Relaxed structures from a DFT study of interstitial O near the interface of amorphous HfO2 on amorphous In3GaZn2O8

They can include metastable forms and reference structures, such as a clean host or a free molecule. Learned potentials proposed many of the starting structures, and made any amorphous part.

A periodic cell (Ga10Hf40In30O161Zn20, charge +2), relaxed in r2SCAN:
261
Lattice="11 0 0 0 11 0 0 0 26.6804" pbc="T T T"
O 4.353 5.75 0.331
In 1.694 9.278 0.275
O 5.043 0.063 0.524
Ga 0.822 4.117 0.726
O 3.438 8.282 0.711
In 9.635 1.856 0.944
O 10.449 5.451 0.857
Zn 5.02 1.937 1.067
O 0.275 7.838 1.174
O 7.015 5.391 1.393
Zn 6.901 7.476 1.548
O 7.417 9.663 1.464
In 9.63 9.393 1.81
O 0.561 2.661 1.913
O 1.907 5.103 1.946
In 4.836 9.544 1.94
O 0.694 10.259 1.908
In 1.871 1.014 1.967
Zn 7.19 0.481 2.147
In 3.624 6.54 2.088
O 8.756 7.448 2.223
In 8.858 5.218 2.326
O 9.211 0.403 2.438
O 3.546 2.224 2.409
Zn 5.911 4.208 2.416
Ga 0.687 6.474 2.42
O 6.394 2.349 2.471
O 9.122 3.173 2.773
O 5.311 7.662 2.788
O 3.132 10.483 2.91
Zn 3.005 3.847 3.307
O 2.07 7.375 3.277
O 4.574 5.063 3.456
O 5.793 10.774 3.485
O 10.51 5.781 3.647
In 1.575 9.305 3.668
Zn 4.257 0.925 3.802
Zn 7.664 2.474 3.948
In 10.986 3.501 4.002
O 10.342 9.189 4.065
O 7.801 5.547 4.241
O 0.693 1.367 4.268
In 9.925 0.281 4.442
In 9.059 7.38 4.428
In 5.676 6.578 4.692
O 1.861 4.017 4.811
O 7.97 0.733 4.909
O 7.149 8.075 4.938
In 6.61 9.97 5.272
O 3.496 1.413 5.46
O 7.017 3.115 5.692
O 9.779 3.674 5.679
O 3.769 6.966 5.698
O 1.855 9.414 5.735
Ga 8.079 4.656 5.876
In 1.536 1.142 6.218
In 2.588 5.306 6.261
Zn 0.002 9.116 6.304
O 4.722 9.778 6.299
O 6.242 5.496 6.407
O 9.76 7.696 6.367
O 10.6 0.067 6.493
Ga 3.33 8.54 6.549
Ga 4.279 0.49 6.854
In 7.622 1.437 6.916
Zn 5.484 3.619 6.889
O 7.469 10.365 7.166
O 5.578 1.624 7.434
O 3.804 4.241 7.532
O 8.726 5.247 7.536
O 1.006 5.594 7.535
In 10.576 4.013 7.683
O 2.784 0.381 7.901
O 0.83 2.257 7.91
Ga 9.113 7.011 7.907
O 9.029 2.354 8.08
Zn 6.361 6.059 8.21
O 0.396 8.925 8.242
O 2.987 8.146 8.323
In 10.266 0.664 8.51
O 6.303 4.036 8.838
O 7.533 7.572 8.752
O 0.805 10.059 8.847
Zn 1.449 6.861 8.992
In 7.098 9.708 9.081
Zn 2.148 1.944 9.337
O 10.3 6.934 9.333
Zn 5.498 1.36 9.45
In 2.946 9.868 9.535
In 4.287 4.463 9.596
O 5.047 10.421 9.622
O 7.358 1.022 9.682
O 9.223 9.946 9.668
In 8.016 3.361 9.754
O 10.059 4.176 9.814
O 4.014 2.427 9.888
O 5.3 6.397 9.861
O 2.624 5.716 10.242
Ga 10.366 8.643 10.423
O 10.463 1.153 10.502
O 2.341 0.456 10.743
O 1.186 8.096 10.691
Ga 9.771 5.819 10.803
In 7.026 7.057 11.02
O 1.677 2.966 11.156
O 7.986 5.212 11.173
In 3.815 7.161 11.167
O 6.726 9.11 11.151
In 8.593 0.509 11.285
O 9.135 7.594 11.463
In 10.631 2.988 11.591
O 3.6 9.139 11.558
Ga 5.234 10.122 11.614
O 8.499 2.643 11.742
Zn 0.791 0.328 11.836
In 3.581 1.916 11.928
O 4.069 4.101 12.054
In 2.026 4.79 12.099
O 5.469 0.905 12.239
O 10.86 5.198 12.193
O 10.758 9.692 12.172
O 5.447 6.759 12.57
In 1.329 8.329 12.799
Zn 8.054 4.143 12.915
O 10.835 1.474 13.138
O 2.616 6.607 13.139
O 8.084 10.685 13.075
In 9.136 8.784 13.236
Ga 5.008 5.086 13.264
O 2.629 0.976 13.556
O 5.232 9.848 13.66
O 6.399 4.057 13.808
O 1.25 3.9 13.944
O 10.729 7.46 13.903
Zn 5.874 8.037 14.03
O 7.717 7.684 14.14
Hf 6.37 0.438 14.243
Zn 3.399 10.351 14.339
O 9.193 4.545 14.424
Hf 10.972 5.54 14.393
Zn 9.79 0.702 14.682
Hf 1.214 2.001 14.686
O 2.253 8.76 14.658
O 4.318 5.297 14.986
O 5.194 1.926 15.11
O 8.087 0.458 15.411
Hf 3.141 6.99 15.354
O 0.493 10.935 15.376
O 10.443 2.417 15.643
Zn 8.289 6.681 15.616
O 4.89 7.98 15.694
Hf 5.805 3.897 15.79
O 1.494 5.896 15.823
O 2.467 2.358 16.227
O 5.861 10.751 16.172
O 9.999 5.922 16.267
O 3.121 10.703 16.282
O 7.472 2.807 16.399
O 6.927 5.451 16.409
Hf 9.255 3.838 16.456
Hf 1.369 9.727 16.68
Hf 4.34 1.186 16.858
O 7.651 7.941 17.069
Hf 5.827 8.938 17.217
Hf 7.799 0.92 17.338
O 2.501 7.825 17.272
O 4.635 3.419 17.36
O 10.804 8.283 17.368
O 0.156 4.099 17.59
Hf 0.659 6.414 17.651
O 9.496 10.689 17.666
Hf 2.046 3.316 17.91
O 9.269 2.097 18.223
O 8.634 4.653 18.234
O 5.95 1.275 18.313
Hf 9.056 8.81 18.344
Hf 7.072 6.033 18.372
O 5.317 7.39 18.441
O 4.504 9.914 18.525
O 7.241 10.036 18.528
O 1.305 10.665 18.474
O 3.373 1.867 18.674
O 2.2 5.189 18.708
O 0.916 2.136 19.127
Hf 10.505 0.567 19.229
Hf 5.242 2.991 19.443
Hf 10.078 3.685 19.441
O 5.997 4.81 19.373
Hf 3.612 8.16 19.373
O 10.696 5.873 19.5
O 8.359 7.192 19.504
O 1.502 7.726 19.735
O 10.03 9.488 20.002
Hf 5.925 10.714 20.046
Hf 2.52 0.669 20.094
O 6.845 2.423 20.493
Hf 1.549 5.78 20.625
O 3.641 6.585 20.647
O 4.535 1.048 20.729
O 9.838 1.945 20.699
O 2.738 9.707 20.735
O 8.748 4.502 20.757
O 5.11 9.052 20.915
O 0.652 0.184 21.007
O 0.512 3.992 21.035
O 4.296 3.688 21.135
Hf 9.314 6.356 21.148
Hf 0.718 9.076 21.189
O 7.359 10.679 21.394
O 2.316 1.923 21.716
O 0.128 6.988 21.877
Hf 7.497 3.47 21.982
Hf 0.337 2.137 22.07
O 8.047 7.625 22.099
Hf 4.429 5.495 22.196
O 6.439 5.201 22.38
O 2.289 5.624 22.519
Hf 3.934 9.146 22.592
Hf 4.161 2.159 22.652
Hf 8.215 9.537 22.673
O 1.986 8.578 22.824
O 10.23 9.406 22.807
O 4.21 0.047 23.118
O 8.877 5.389 23.108
O 6.203 2.358 23.256
O 8.904 2.606 23.28
O 4.812 7.366 23.269
O 4.061 4.067 23.619
O 0.618 0.665 23.73
O 0.456 3.238 23.804
Hf 7.276 6.597 23.8
Hf 1.409 6.867 23.783
O 7.258 8.656 24.267
O 8.62 10.917 24.288
Hf 9.745 4.176 24.51
O 3.224 1.853 24.563
Hf 7.517 1.716 24.695
Hf 10.518 10.26 24.69
O 10.973 5.901 24.84
O 6.144 0.189 24.937
O 3.777 9.207 24.855
O 5.785 5.813 25.001
O 2.83 6.303 25.049
O 0.6 8.492 25.242
Hf 4.134 0.13 25.261
Hf 1.192 1.899 25.27
O 8.067 3.525 25.497
O 8.432 6.352 25.521
Hf 3.863 4.327 25.586
Hf 4.509 7.39 25.59
Hf 7.298 9.872 26.063
O 10.836 0.581 26.204
O 10.616 3.148 26.192
Hf 10.129 7.098 26.234
O 5.321 3.169 26.322
O 2.175 3.522 26.286
Zn 6.773 4.704 26.296
O 9.295 9.108 26.253
O 2.374 0.322 26.499
O 6.046 8.295 26.603
O 7.914 0.974 26.676

A periodic cell (Ga10Hf40In30O161Zn20, charge +2), relaxed in r2SCAN:
261
Lattice="11 0 0 0 11 0 0 0 26.6804" pbc="T T T"
O 7.91 0.959 -0.001
O 4.351 5.737 0.329
In 1.715 9.26 0.251
O 5.062 0.037 0.513
Ga 0.846 4.092 0.739
O 3.457 8.265 0.719
In 9.643 1.844 0.941
O 10.503 5.407 0.894
Zn 5.043 1.914 1.054
O 0.369 7.818 1.153
O 6.996 5.323 1.412
Zn 6.905 7.409 1.446
O 7.412 9.643 1.476
O 8.841 7.355 1.695
In 9.632 9.396 1.787
In 1.9 0.985 1.938
O 0.582 2.628 1.92
In 4.862 9.515 1.933
O 0.705 10.248 1.899
O 1.933 5.069 1.975
Zn 7.199 0.46 2.148
In 3.641 6.517 2.097
In 8.871 5.227 2.31
O 9.214 0.404 2.446
O 3.568 2.204 2.396
Zn 5.903 4.158 2.445
Ga 0.718 6.461 2.407
O 6.412 2.309 2.475
O 9.142 3.183 2.768
O 5.36 7.622 2.752
O 3.145 10.449 2.902
Zn 3.015 3.818 3.31
O 2.099 7.345 3.302
O 4.586 5.042 3.48
O 5.804 10.751 3.485
O 10.493 5.875 3.644
In 1.566 9.275 3.651
Zn 4.264 0.897 3.786
Zn 7.707 2.447 3.934
O 10.277 9.122 3.929
In 10.996 3.438 3.991
O 7.849 5.596 4.223
O 0.682 1.326 4.287
In 9.941 0.194 4.463
In 9.155 7.365 4.524
In 5.725 6.59 4.663
O 1.854 3.999 4.805
O 7.227 8.1 4.837
O 8 0.72 4.915
In 6.638 9.965 5.27
O 3.506 1.418 5.433
O 7.039 3.123 5.658
O 9.803 3.693 5.662
O 3.817 6.97 5.699
O 1.859 9.394 5.717
Ga 8.101 4.658 5.851
In 1.553 1.156 6.226
In 2.604 5.313 6.228
O 4.741 9.781 6.287
O 6.285 5.517 6.38
O 9.802 7.778 6.443
O 10.629 0.047 6.52
Ga 3.348 8.545 6.528
Zn 0.125 9.123 6.538
Ga 4.304 0.506 6.824
In 7.636 1.446 6.907
Zn 5.506 3.638 6.86
O 7.463 10.373 7.17
O 5.595 1.645 7.412
O 3.828 4.26 7.501
O 8.752 5.26 7.502
O 1.028 5.6 7.512
In 10.588 4.028 7.684
O 2.823 0.409 7.88
O 0.845 2.279 7.911
Ga 9.119 7.01 7.927
O 9.042 2.367 8.061
Zn 6.362 6.069 8.194
O 2.921 8.188 8.3
In 10.277 0.69 8.525
O 0.321 9.003 8.495
O 7.534 7.574 8.747
O 6.321 4.064 8.82
Zn 1.444 6.839 9.001
In 7.103 9.707 9.082
O 0.803 10.193 9.056
Zn 2.155 1.981 9.343
O 10.315 6.88 9.328
Zn 5.492 1.384 9.423
In 2.956 9.921 9.504
In 4.301 4.483 9.57
O 5.062 10.447 9.609
O 7.351 1.092 9.684
O 9.18 9.983 9.702
In 8.016 3.354 9.76
O 10.046 4.167 9.821
O 5.284 6.43 9.84
O 4.023 2.455 9.891
O 2.637 5.69 10.229
Ga 10.415 8.645 10.362
O 10.44 1.192 10.515
O 2.369 0.501 10.755
Ga 9.766 5.821 10.808
O 1.198 7.98 10.755
In 7.01 7.06 11.015
In 3.773 7.183 11.147
O 1.669 2.972 11.165
O 7.975 5.218 11.182
O 6.716 9.117 11.152
In 8.576 0.518 11.284
O 9.135 7.607 11.416
O 3.598 9.168 11.521
In 10.622 3.001 11.618
Ga 5.229 10.134 11.611
Zn 0.783 0.325 11.795
O 8.49 2.65 11.768
In 3.597 1.941 11.943
O 4.059 4.102 12.078
In 2.021 4.8 12.099
O 10.766 9.69 12.138
O 5.479 0.914 12.242
O 10.85 5.197 12.202
O 5.415 6.773 12.554
In 1.302 8.321 12.817
Zn 8.038 4.157 12.92
O 10.848 1.46 13.138
O 8.089 10.689 13.081
O 2.607 6.603 13.162
In 9.121 8.779 13.184
Ga 4.992 5.107 13.271
O 2.649 0.994 13.571
O 5.222 9.854 13.656
O 6.387 4.084 13.818
O 1.237 3.899 13.947
O 10.696 7.461 13.91
Zn 5.864 8.042 14.021
O 7.707 7.676 14.109
Hf 6.362 0.445 14.242
Zn 3.391 10.353 14.34
O 9.191 4.535 14.427
Hf 10.963 5.542 14.398
Zn 9.78 0.697 14.666
Hf 1.215 1.994 14.682
O 2.237 8.767 14.664
O 4.309 5.306 15.001
O 5.193 1.937 15.114
O 8.076 0.486 15.41
Hf 3.129 6.992 15.357
O 0.484 10.945 15.385
O 10.43 2.419 15.638
Zn 8.281 6.7 15.605
O 4.879 7.99 15.687
Hf 5.794 3.909 15.796
O 1.479 5.903 15.831
O 2.456 2.362 16.233
O 5.853 10.758 16.173
O 9.98 5.925 16.273
O 3.113 10.707 16.285
O 7.458 2.822 16.415
O 6.924 5.462 16.407
Hf 9.246 3.841 16.459
Hf 1.361 9.731 16.686
Hf 4.327 1.196 16.858
O 7.638 7.954 17.06
Hf 5.809 8.946 17.213
Hf 7.784 0.927 17.34
O 2.49 7.831 17.279
O 4.616 3.427 17.363
O 10.793 8.29 17.372
O 0.148 4.104 17.59
Hf 0.65 6.421 17.662
O 9.479 10.7 17.669
Hf 2.041 3.324 17.915
O 9.261 2.11 18.218
O 8.626 4.665 18.239
O 5.935 1.279 18.316
Hf 9.043 8.819 18.343
Hf 7.056 6.05 18.365
O 5.306 7.392 18.439
O 4.488 9.912 18.526
O 7.224 10.04 18.528
O 1.293 10.671 18.476
O 3.361 1.87 18.678
O 2.186 5.197 18.716
O 0.905 2.143 19.128
Hf 10.494 0.573 19.233
Hf 5.229 2.993 19.448
Hf 10.077 3.69 19.446
O 5.995 4.809 19.358
Hf 3.598 8.159 19.379
O 10.682 5.876 19.503
O 8.346 7.2 19.499
O 1.486 7.728 19.74
O 10.015 9.495 20.001
Hf 5.905 10.707 20.048
Hf 2.505 0.673 20.098
O 6.834 2.439 20.498
Hf 1.533 5.788 20.644
O 4.525 1.052 20.73
O 9.827 1.95 20.699
O 8.734 4.503 20.749
O 3.625 6.585 20.655
O 2.721 9.709 20.74
O 5.088 9.045 20.914
O 0.638 0.189 21.009
O 0.501 3.996 21.04
O 4.28 3.697 21.134
Hf 9.295 6.359 21.149
Hf 0.702 9.079 21.198
O 7.34 10.678 21.392
O 2.301 1.927 21.719
O 0.103 6.987 21.883
Hf 7.491 3.484 21.992
Hf 0.32 2.142 22.081
O 8.031 7.626 22.098
Hf 4.403 5.5 22.213
O 6.417 5.207 22.379
O 2.264 5.644 22.538
Hf 4.151 2.157 22.649
Hf 3.907 9.139 22.596
Hf 8.204 9.54 22.671
O 1.961 8.571 22.83
O 10.218 9.41 22.802
O 4.2 0.038 23.112
O 8.858 5.38 23.1
O 6.193 2.366 23.258
O 8.894 2.614 23.284
O 4.802 7.371 23.277
O 4.037 4.06 23.617
O 0.603 0.673 23.725
O 0.444 3.253 23.809
Hf 7.259 6.595 23.802
Hf 1.355 6.87 23.823
O 7.262 8.656 24.269
O 8.61 10.925 24.278
Hf 9.737 4.197 24.535
O 3.216 1.843 24.553
Hf 7.513 1.72 24.691
Hf 10.508 10.255 24.692
O 6.137 0.19 24.922
O 10.927 5.916 24.9
O 3.748 9.204 24.86
O 5.758 5.797 24.994
O 2.804 6.305 25.059
O 0.578 8.499 25.247
Hf 4.131 0.127 25.253
Hf 1.183 1.899 25.262
O 8.072 3.508 25.518
O 8.391 6.303 25.517
Hf 3.868 4.315 25.588
Hf 4.485 7.382 25.587
Hf 7.285 9.882 26.058
O 10.844 0.576 26.203
O 10.62 3.134 26.197
O 9.288 9.146 26.233
O 5.322 3.143 26.303
O 2.186 3.502 26.292
Zn 6.77 4.698 26.29
Hf 10.039 7.109 26.343
O 2.384 0.316 26.498
O 6.034 8.3 26.574

A periodic cell (Ga10Hf40In30O161Zn20, charge +2), relaxed in r2SCAN:
261
Lattice="11 0 0 0 11 0 0 0 26.6804" pbc="T T T"
O 7.899 0.959 0.009
O 4.36 5.724 0.338
In 1.735 9.271 0.252
O 5.074 0.023 0.513
Ga 0.866 4.104 0.727
O 3.471 8.256 0.733
In 9.642 1.863 0.924
O 10.538 5.422 0.907
Zn 5.048 1.905 1.034
O 0.394 7.826 1.14
O 7.003 5.327 1.427
Zn 6.927 7.42 1.429
O 7.44 9.631 1.471
O 8.868 7.359 1.62
In 9.659 9.406 1.784
O 0.578 2.646 1.893
In 4.872 9.51 1.943
O 0.737 10.238 1.916
In 1.886 0.993 2.004
O 1.948 5.047 2.014
Zn 7.22 0.45 2.129
In 3.672 6.503 2.11
In 8.892 5.279 2.315
O 9.238 0.423 2.44
O 3.576 2.21 2.375
Zn 5.916 4.147 2.449
Ga 0.746 6.476 2.392
O 6.397 2.291 2.492
O 9.143 3.221 2.745
O 5.398 7.62 2.761
O 3.178 10.451 2.925
Zn 3.042 3.803 3.336
O 2.134 7.333 3.307
O 4.606 5.036 3.504
O 5.855 10.731 3.49
Zn 4.34 0.915 3.74
O 10.533 5.911 3.658
In 1.612 9.264 3.687
Zn 7.747 2.421 3.905
In 0.008 3.478 3.933
O 10.312 9.139 3.906
O 0.764 1.353 4.187
O 7.915 5.679 4.213
In 10.014 0.219 4.448
In 9.256 7.416 4.63
In 5.791 6.624 4.659
O 8.065 0.735 4.926
O 1.877 3.882 4.87
O 7.301 8.126 4.912
In 6.699 10.002 5.298
O 3.609 1.479 5.382
O 7.128 3.144 5.619
O 9.851 3.73 5.634
O 3.902 6.968 5.746
O 1.948 9.305 5.74
Ga 8.169 4.699 5.803
In 1.636 1.482 6.144
In 2.647 5.322 6.198
O 6.35 5.508 6.341
O 4.796 9.809 6.331
O 10.746 0.247 6.456
O 9.937 8.011 6.505
Ga 3.434 8.538 6.578
Zn 5.574 3.638 6.722
Zn 0.282 9.32 6.683
Ga 4.342 0.554 6.798
In 7.718 1.492 6.923
O 7.519 10.431 7.195
O 5.659 1.68 7.376
O 3.886 4.165 7.356
O 8.852 5.448 7.394
O 1.006 5.716 7.368
In 10.602 4.133 7.665
O 2.834 0.555 7.817
O 0.916 2.451 7.902
Ga 9.242 7.166 7.933
O 9.119 2.451 8.053
Zn 6.597 6.079 8.149
O 3.003 8.238 8.394
In 10.397 0.825 8.525
O 0.623 10.06 8.475
O 6.466 4.099 8.722
O 7.64 7.644 8.727
Zn 1.447 6.816 8.931
In 7.086 9.711 9.071
Zn 5.533 1.459 9.407
Zn 2.157 2.2 9.386
In 4.473 4.476 9.4
O 10.447 7.132 9.369
In 2.966 10.154 9.414
O 5.111 10.537 9.54
O 7.388 1.306 9.746
O 5.416 6.451 9.735
O 0.886 9.391 9.73
O 9.101 10.113 9.723
In 8.099 3.406 9.806
O 10.069 4.329 9.788
O 2.786 5.574 9.813
O 4.073 2.526 9.919
Ga 10.209 8.802 10.418
O 10.501 1.256 10.538
In 3.751 7.372 10.583
O 2.337 0.662 10.707
Ga 9.767 5.903 10.825
O 1.649 3.146 11.14
In 6.933 7.073 11.143
O 6.645 9.126 11.123
O 7.966 5.272 11.195
O 1.643 7.269 11.151
In 8.599 0.639 11.305
O 9.08 7.646 11.429
O 3.575 9.266 11.375
Ga 5.186 10.193 11.579
Zn 0.798 0.268 11.773
O 8.593 2.744 11.844
In 10.701 3.048 11.831
In 1.98 5.124 11.786
In 3.548 2.063 11.977
O 3.897 4.196 12.121
O 10.833 9.559 12.134
O 10.823 5.258 12.224
O 5.435 0.951 12.254
O 5.15 6.84 12.472
Zn 8.05 4.253 12.96
In 1.275 8.198 12.95
O 10.784 1.302 13.144
O 8.093 10.682 13.053
Ga 4.899 5.168 13.249
In 9.087 8.765 13.25
O 2.587 0.956 13.529
O 5.169 9.853 13.625
O 6.336 4.153 13.741
O 2.105 6.301 13.656
O 0.997 3.701 13.912
O 7.593 7.579 13.988
Zn 5.742 8.017 13.979
O 10.583 7.484 14.056
Hf 6.311 0.421 14.23
Zn 3.354 10.333 14.344
Hf 0.117 5.522 14.445
O 9.229 4.577 14.451
Zn 9.691 0.627 14.654
Hf 1.158 1.875 14.716
O 2.251 8.727 14.726
O 4.33 5.308 15.036
O 5.169 1.936 15.064
O 8.013 0.336 15.427
O 0.41 10.87 15.393
Zn 8.31 6.67 15.511
Hf 3.068 6.884 15.46
O 10.316 2.312 15.659
Hf 5.804 3.891 15.734
O 4.824 7.965 15.676
O 1.522 5.683 16.068
O 5.75 10.745 16.148
O 2.416 2.388 16.207
O 7.458 2.761 16.35
O 10 5.92 16.317
O 3.035 10.756 16.278
Hf 9.215 3.843 16.445
O 6.992 5.401 16.364
Hf 1.333 9.697 16.703
Hf 4.299 1.22 16.832
O 7.616 7.927 17.005
Hf 5.771 8.917 17.177
Hf 7.759 0.903 17.339
O 4.657 3.395 17.32
O 2.447 7.811 17.33
O 10.766 8.281 17.391
O 0.058 4.024 17.62
Hf 0.593 6.413 17.739
O 9.455 10.678 17.675
Hf 1.96 3.319 17.902
O 8.582 4.619 18.249
O 5.907 1.255 18.306
O 9.192 2.06 18.275
Hf 7.039 6.034 18.319
Hf 8.998 8.799 18.326
O 5.277 7.362 18.41
O 4.452 9.872 18.511
O 7.186 10.012 18.496
O 1.261 10.644 18.486
O 3.325 1.888 18.659
O 2.138 5.134 18.784
O 0.866 2.103 19.137
Hf 10.451 0.535 19.256
O 5.97 4.8 19.323
Hf 5.201 2.983 19.424
Hf 3.565 8.129 19.371
Hf 10.024 3.644 19.471
O 10.639 5.832 19.532
O 8.315 7.172 19.474
O 1.442 7.684 19.751
O 9.978 9.463 20.002
Hf 5.868 10.673 20.023
Hf 2.477 0.658 20.075
O 6.803 2.442 20.488
O 4.499 1.03 20.706
O 9.796 1.913 20.732
Hf 1.499 5.75 20.68
O 3.597 6.566 20.662
O 2.695 9.683 20.723
O 8.694 4.491 20.759
O 5.063 9.018 20.905
O 0.621 0.16 21.015
O 4.276 3.686 21.131
O 0.461 3.962 21.062
Hf 9.26 6.349 21.152
Hf 0.677 9.055 21.198
O 7.313 10.66 21.362
O 2.287 1.907 21.705
O 0.071 6.966 21.9
Hf 7.453 3.472 21.996
Hf 0.309 2.113 22.089
O 8.006 7.632 22.089
Hf 4.389 5.489 22.212
O 6.402 5.207 22.379
Hf 4.132 2.139 22.636
O 2.25 5.625 22.561
Hf 3.889 9.123 22.585
Hf 8.188 9.547 22.662
O 1.944 8.555 22.823
O 10.2 9.407 22.803
O 4.191 0.02 23.105
O 8.842 5.387 23.102
O 6.171 2.352 23.259
O 8.862 2.619 23.291
O 4.788 7.364 23.281
O 4.029 4.046 23.613
O 0.61 0.661 23.733
O 0.432 3.234 23.809
Hf 7.247 6.6 23.801
Hf 1.348 6.865 23.84
O 7.255 8.661 24.263
O 8.598 10.935 24.274
O 3.212 1.83 24.545
Hf 9.733 4.19 24.527
Hf 7.492 1.727 24.703
Hf 10.498 10.251 24.692
O 6.128 0.186 24.922
O 10.917 5.907 24.903
O 3.726 9.194 24.867
O 5.75 5.789 24.996
O 2.799 6.3 25.075
O 0.578 8.501 25.247
Hf 4.123 0.117 25.25
Hf 1.185 1.893 25.272
O 8.08 3.507 25.538
O 8.381 6.311 25.517
Hf 3.888 4.307 25.582
Hf 4.478 7.379 25.593
Hf 7.283 9.881 26.053
O 10.836 0.577 26.205
O 10.627 3.147 26.189
O 9.29 9.155 26.22
O 5.346 3.127 26.283
O 2.198 3.508 26.28
Zn 6.79 4.718 26.297
Hf 10.036 7.121 26.342
O 2.388 0.323 26.506
O 6.035 8.299 26.569
